Relaxed surfaces of GdCaBi11Sr11Cu12S36 (Pm)

Miller indices refer to the conventional cell with roughly a = 10.6 Å, b = 11.9 Å, c = 12.9 Å, beta = 89.9°. A slab's termination, or an adsorbate's site, needn't be the most stable one. Unless it was free, the lattice is the bulk crystal's, which may come from another functional.

A (011) slab (22 Bi, 2 Ca, 24 Cu, 2 Gd, 72 S and 22 Sr atoms, net moment 14 μB), relaxed in r2SCAN with the first 72 atoms held:
144
Lattice="10.5826 0 0 -0.0187 17.5756 0 0 0 32.4707" pbc="T T F"
Bi 0.229 4.268 11.971
S 6.391 7.171 11.991
Bi 5.069 13.011 11.979
S 9.533 15.946 12.002
S 10.114 7.021 12.13
S 5.788 15.777 12.159
S 8.04 3.692 12.498
S 7.843 12.469 12.499
Sr 7.529 0.701 12.568
Sr 8.342 9.49 12.553
Cu 8.148 6.032 13.045
Cu 7.756 14.816 13.049
Cu 2.836 5.475 13.562
Cu 2.469 14.255 13.569
S 2.742 7.826 14.037
Sr 2.279 10.792 14.035
Sr 3.05 2.01 14.063
S 2.547 16.6 14.124
S 4.794 4.501 14.464
S 0.509 13.283 14.469
S 1.077 4.334 14.618
Bi 5.505 7.254 14.619
S 4.23 13.114 14.626
Bi 10.375 16.027 14.64
S 9.514 1.077 14.915
Bi 0.229 6.968 14.887
S 6.363 9.882 14.906
Bi 5.069 15.745 14.931
S 5.802 0.915 15.111
S 10.084 9.715 15.066
S 8.04 6.399 15.421
S 7.843 15.185 15.431
Sr 7.56 3.418 15.467
Sr 8.331 12.2 15.472
Cu 8.124 8.744 15.969
Cu 7.734 17.558 16.009
Cu 2.835 8.179 16.462
Cu 2.462 17.016 16.561
S 2.567 1.745 17.016
Sr 3.05 4.71 16.978
S 2.748 10.528 17.021
Sr 2.279 13.525 16.986
S 4.785 7.206 17.374
S 0.533 16 17.442
S 1.088 7.039 17.529
Bi 10.397 1.161 17.557
Bi 5.508 9.957 17.55
S 4.204 15.862 17.571
Gd 5.103 0.875 17.822
S 9.514 3.79 17.843
Bi 0.218 9.671 17.815
S 6.363 12.587 17.827
S 5.802 3.581 17.989
S 10.084 12.415 17.981
S 7.795 0.3 18.355
Sr 7.529 6.101 18.397
S 8.038 9.09 18.353
Sr 8.342 14.903 18.397
Cu 7.752 2.615 18.851
Cu 8.124 11.441 18.88
Cu 2.48 2.022 19.349
Cu 2.835 10.906 19.406
Sr 3.048 7.416 19.903
S 2.742 13.297 19.943
Ca 2.176 16.205 19.902
S 2.565 4.421 19.95
S 0.551 1.067 20.295
S 4.785 9.922 20.306
S 4.222 0.927 20.422
Bi 10.393 3.863 20.482
S 1.088 9.755 20.461
Bi 5.505 12.673 20.469
S 2.873 2.524 8.134
Cu 2.943 0.256 8.204
S 2.631 11.265 8.189
Cu 2.306 9.054 8.29
Sr 2.271 5.436 8.396
Sr 3.084 14.174 8.386
S 0.443 7.839 8.547
S 4.855 16.635 8.512
S 1.197 16.493 8.729
Bi 5.658 1.667 8.881
S 4.056 7.773 8.873
Bi 10.308 10.433 8.85
Bi 0.416 1.428 9.074
S 6.399 4.534 9.06
S 9.5 13.335 9.061
Gd 4.981 10.249 9.209
S 5.727 12.97 9.213
S 10.172 4.294 9.253
Cu 7.76 11.951 9.443
Cu 8.173 3.175 9.514
S 7.72 9.68 9.516
S 8.143 0.885 9.609
Sr 8.426 6.676 9.61
Sr 7.424 15.454 9.613
Cu 2.842 2.731 10.479
Cu 2.432 11.484 10.518
S 2.737 5.101 11.218
Ca 2.212 7.978 11.17
S 2.546 13.827 11.214
Sr 3.063 16.775 11.167
S 0.463 10.468 11.334
S 4.847 1.755 11.362
S 1.108 1.569 11.599
Bi 5.636 4.596 11.616
Bi 10.246 13.368 11.621
S 4.141 10.39 11.704
Bi 4.959 3.497 20.825
Bi 0.355 12.331 20.826
S 9.53 6.548 20.85
S 6.4 15.357 20.86
S 5.761 6.369 21.078
S 10.159 15.181 21.06
S 7.866 3.079 21.234
S 8.038 11.879 21.23
Sr 8.389 0.131 21.291
Sr 7.52 8.919 21.292
Cu 7.771 5.394 21.968
Cu 8.145 14.187 21.961
S 2.83 16.002 22.701
Sr 2.205 1.408 22.818
Cu 2.87 13.716 22.848
Cu 2.459 4.931 22.942
S 2.475 7.215 22.864
Sr 3.149 10.207 22.864
S 0.459 3.812 23.183
S 4.871 12.617 23.181
S 4.224 3.572 23.392
Bi 10.23 6.704 23.373
S 1.113 12.364 23.375
Bi 5.696 15.486 23.371
Bi 0.374 15.24 23.539
Bi 4.989 6.419 23.569
S 6.505 0.42 23.72
S 9.418 9.201 23.709
S 10.18 0.248 23.939
S 5.755 9.033 23.944
Sr 8.411 2.711 24.071
Sr 7.507 11.504 24.064
Cu 7.696 7.86 24.247
Cu 8.215 16.658 24.245
S 7.752 5.595 24.318
S 8.154 14.393 24.306

A (11-1) slab (22 Bi, 2 Ca, 24 Cu, 2 Gd, 72 S and 22 Sr atoms, net moment 14 μB), relaxed in r2SCAN with the first 78 atoms held:
144
Lattice="15.9572 0 0 -7.0306 15.14 0 0 0 31.7847" pbc="T T F"
S 8.225 8.964 12.192
Gd 5.555 14.558 12.287
S 2.791 8.838 12.434
S 3.623 12.557 12.606
Bi 0.817 6.81 12.761
S -1.865 12.424 12.86
S -1.241 4.97 13.094
S 9.25 5.238 13.126
Cu 2.348 14.432 13.184
Sr 4.463 3.686 13.411
Cu -2.403 6.989 13.405
Sr 0.973 11.197 13.393
S -5.747 13.959 13.518
S 10.8 1.142 13.592
Bi -0.934 14.922 13.612
S 5.664 6.422 13.703
Bi 10.274 7.831 13.69
S -0.861 8.808 13.755
Cu 2.832 0.629 13.894
Sr 11.913 3.937 13.918
Sr 8.404 11.559 13.876
Cu 7.059 8.329 14.127
S 7.13 2.419 14.226
S 1.664 2.643 14.202
S -4.766 10.344 14.446
Bi 15.559 0.806 14.503
S 5.76 10.228 14.68
S 6.559 13.92 14.821
Bi 3.803 8.187 15.016
S 1.136 13.786 15.084
S 1.739 6.354 15.343
S 12.252 6.628 15.347
Cu 12.278 0.639 15.373
Ca 7.496 5.036 15.575
Cu 0.567 8.368 15.646
Sr 3.925 12.571 15.669
S 4.278 0.21 15.778
Bi 9.074 1.163 15.866
S 13.73 2.538 15.886
S 8.577 7.775 15.902
Bi -2.693 9.218 15.93
S 2.116 10.177 16.013
Sr -4.57 12.945 16.124
Cu 5.885 2.047 16.185
Sr -1.055 5.313 16.163
S 10.041 3.771 16.423
Cu 10.027 9.696 16.374
S 4.697 4.021 16.468
S -1.774 11.733 16.703
Bi 2.613 2.204 16.776
S 8.74 11.6 16.922
S 0.631 0.164 17.097
S 11.154 0.034 17.339
Bi 6.773 9.566 17.258
S 4.701 7.755 17.605
S -0.731 8.009 17.592
Cu -0.674 2.051 17.665
Sr 10.392 6.439 17.885
Cu 3.535 9.766 17.912
Sr 6.92 13.959 17.881
S 7.249 1.564 18.038
Bi 12.057 2.55 18.11
S 0.764 3.927 18.143
S 11.586 9.215 18.156
Bi 0.282 10.601 18.191
Cu 8.728 3.368 18.331
S 5.098 11.562 18.264
Sr 1.918 6.705 18.417
Sr -1.589 14.329 18.377
Cu -2.927 11.091 18.64
S 13.071 5.138 18.696
S 7.605 5.371 18.663
S 1.206 13.115 18.938
Gd 5.567 3.569 19.033
S -4.227 12.989 19.179
S 3.635 1.568 19.351
Bi 9.756 10.961 19.507
S 14.104 1.436 19.605
S 2.219 6.473 7.774
Cu 0.484 5.773 9.038
Bi 3.999 5.341 9.122
S 4.294 11.169 9.062
S -0.57 3.797 9.158
Sr 2.326 8.904 9.447
Ca 13.326 2.021 9.621
Cu 5.62 12.893 9.743
S 4.71 14.983 9.702
S -5.86 15.121 9.684
S 5.17 7.519 9.871
Bi 2.687 12.918 10.112
S -0.247 7.586 10.283
S 0.559 11.203 10.306
Bi -2.087 5.47 10.594
S 11.588 3.763 10.755
S 6.339 3.869 10.892
Cu 8.366 14.547 10.985
Sr 1.173 2.482 11.196
Sr -1.946 9.858 11.299
S 7.253 12.622 11.278
Cu -0.358 13.033 11.319
Bi -4.278 13.999 11.286
S 2.718 5.058 11.426
S 0.784 14.959 11.448
Bi 7.179 6.186 11.494
Cu 10.892 5.735 11.558
S 12.075 7.637 11.594
Sr 5.54 10.199 11.592
Sr 8.848 2.524 11.705
S 4.034 0.999 11.88
Cu 4.131 6.981 11.919
S 14.518 1.315 11.985
S 7.823 8.965 19.761
Cu 2.348 3.417 19.914
S 2.355 9.385 19.943
Sr 0.893 0.226 20.149
Sr -2.469 7.848 20.09
S 10.247 2.765 20.183
Bi -0.799 4.195 20.31
Cu 11.427 4.671 20.262
S 3.737 5.291 20.311
S -1.42 10.554 20.381
Sr 8.332 0.541 20.49
Bi 3.642 11.527 20.499
Cu -0.286 12.486 20.482
S 8.042 12.913 20.501
Sr 5.171 7.912 20.589
Cu 6.996 10.918 20.709
S 0.056 6.51 20.914
S 10.722 6.632 21.074
Bi 8.435 4.923 21.167
S 6.617 2.814 21.473
S -1.171 14.335 21.49
Bi -3.303 12.639 21.675
S 1.217 2.86 21.907
Cu 9.688 12.724 22.026
S 5.27 10.421 22.085
S 10.622 10.648 22.149
Sr 4.087 1.46 22.334
Sr 8.907 8.435 22.404
Bi 2.427 5.013 22.646
S 6.816 6.495 22.622
S -4.919 14.409 22.696
Cu 5.773 4.53 22.78
S 4.101 3.82 24.075

A (111) slab (22 Bi, 2 Ca, 24 Cu, 2 Gd, 72 S and 22 Sr atoms, net moment 14 μB), relaxed in r2SCAN with the first 83 atoms held:
144
Lattice="15.9572 0 0 7.0058 15.1253 0 0 0 31.8307" pbc="T T F"
S 14.092 0.801 11.992
S 3.623 1.088 11.995
S 14.704 8.207 12.201
Bi 12.045 2.639 12.31
S 9.237 8.3 12.455
S 10.029 4.696 12.636
Bi 7.287 10.346 12.776
S 4.685 4.768 12.879
Cu 8.716 2.811 13.139
S 15.745 11.93 13.093
S 21.189 12.185 13.112
Ca 7.483 6.024 13.381
Cu 20.036 10.168 13.415
Sr 10.931 13.486 13.392
Gd 5.555 2.277 13.636
S 16.709 3.232 13.553
S 10.21 0.908 13.658
Bi 16.761 9.336 13.691
S 12.104 10.716 13.665
S 5.651 8.32 13.771
Cu 2.348 1.419 13.93
Sr 14.889 5.625 13.894
Sr 18.393 13.25 13.931
Cu 13.542 8.842 14.142
S 8.141 14.558 14.212
S 13.565 14.853 14.213
S 17.684 6.826 14.452
Bi 15.023 1.259 14.56
S 12.24 6.947 14.698
S 13.059 3.286 14.883
Bi 10.262 8.969 15.023
S 7.593 3.421 15.076
Cu 11.758 1.39 15.442
S 18.736 10.545 15.352
S 8.212 10.817 15.355
Sr 13.925 12.141 15.63
Sr 10.38 4.597 15.677
Cu 7.046 8.804 15.664
S 3.77 1.892 15.763
Bi 8.528 0.927 15.876
Bi 3.791 7.947 15.939
S 15.084 9.353 15.923
S 20.21 14.646 15.92
S 8.565 6.971 15.972
Cu 5.248 0.076 16.12
Sr 17.863 4.244 16.155
Sr 21.374 11.866 16.184
Cu 16.511 7.467 16.385
S 11.129 13.174 16.469
S 16.563 13.449 16.475
S 4.688 5.442 16.725
Bi 9.049 14.998 16.81
S 15.214 5.569 16.944
S 16.057 1.904 17.189
Bi 13.252 7.598 17.272
S 10.591 2.027 17.378
S 5.747 9.169 17.608
S 11.179 9.431 17.605
Cu 21.817 15.113 17.743
Cu 10.014 7.418 17.899
Sr 16.917 10.755 17.89
S 6.699 0.477 18.045
Sr 13.39 3.203 17.951
Bi 6.761 6.571 18.183
S 18.061 7.957 18.165
S 7.224 13.242 18.15
Bi 18.546 14.657 18.151
S 11.574 5.611 18.275
Sr 4.883 2.865 18.404
Sr 8.391 10.489 18.431
Cu 15.259 13.795 18.415
Cu 3.523 6.077 18.657
S 14.08 11.786 18.744
S 19.568 12.073 18.747
S 7.686 4.066 18.953
Bi 12.032 13.624 19.062
S 2.219 4.16 19.207
S 3.011 0.555 19.389
Bi 16.227 6.206 19.528
S 13.624 0.628 19.631
S 8.727 7.79 19.845
S 14.171 8.045 19.865
Cu 8.704 13.796 19.891
S 8.732 10.726 7.736
S 10.79 6.075 9.105
Cu 7.051 11.457 9.063
Bi 10.492 11.847 9.105
Sr 13.865 1.039 9.168
S 22.022 13.474 9.18
Sr 8.795 8.34 9.469
S 16.651 2.123 9.719
S 11.307 2.253 9.659
Cu 12.117 4.368 9.763
S 11.635 9.667 9.874
Bi 9.185 4.301 10.129
S 6.263 9.666 10.288
S 7.095 6.021 10.418
Bi 20.302 11.991 10.579
S 12.825 13.313 10.91
S 18.162 13.534 10.863
S 13.778 4.545 11.313
Sr 4.578 7.415 11.296
Sr 7.775 14.689 11.264
S 7.238 2.211 11.441
Bi 2.382 3.241 11.392
Cu 6.215 4.181 11.357
S 9.213 12.101 11.426
Cu 15.372 2.826 11.516
Bi 13.674 10.995 11.498
Cu 17.456 11.524 11.532
Sr 12.002 7.03 11.638
S 18.558 9.574 11.618
Sr 15.337 14.667 11.718
Cu 10.576 10.172 11.93
Ca 16.335 1.91 20.128
Sr 19.996 9.365 20.126
S 16.744 14.408 20.219
Cu 12.932 6.02 20.326
Cu 17.855 12.46 20.305
Gd 21.584 13.188 20.267
S 5.047 6.608 20.374
S 10.095 11.886 20.382
S 14.5 4.247 20.479
Cu 6.181 4.679 20.509
Bi 9.965 5.627 20.454
Sr 7.728 1.405 20.562
Sr 11.558 9.308 20.566
S 17.119 10.457 20.967
S 6.429 10.804 20.952
Bi 14.983 11.993 21.269
S 5.249 2.861 21.517
S 13.041 14.31 21.538
Bi 3.119 4.522 21.697
S 7.547 14.377 21.863
Cu 16.13 4.456 22.035
S 11.646 6.737 22.121
S 16.938 6.559 22.2
Sr 3.495 0.498 22.347
S 1.481 2.709 22.597
Bi 8.677 12.153 22.62
Sr 14.422 7.853 22.679
S 13.257 10.533 22.66
Cu 12.212 12.523 22.763
S 10.481 13.229 24.027
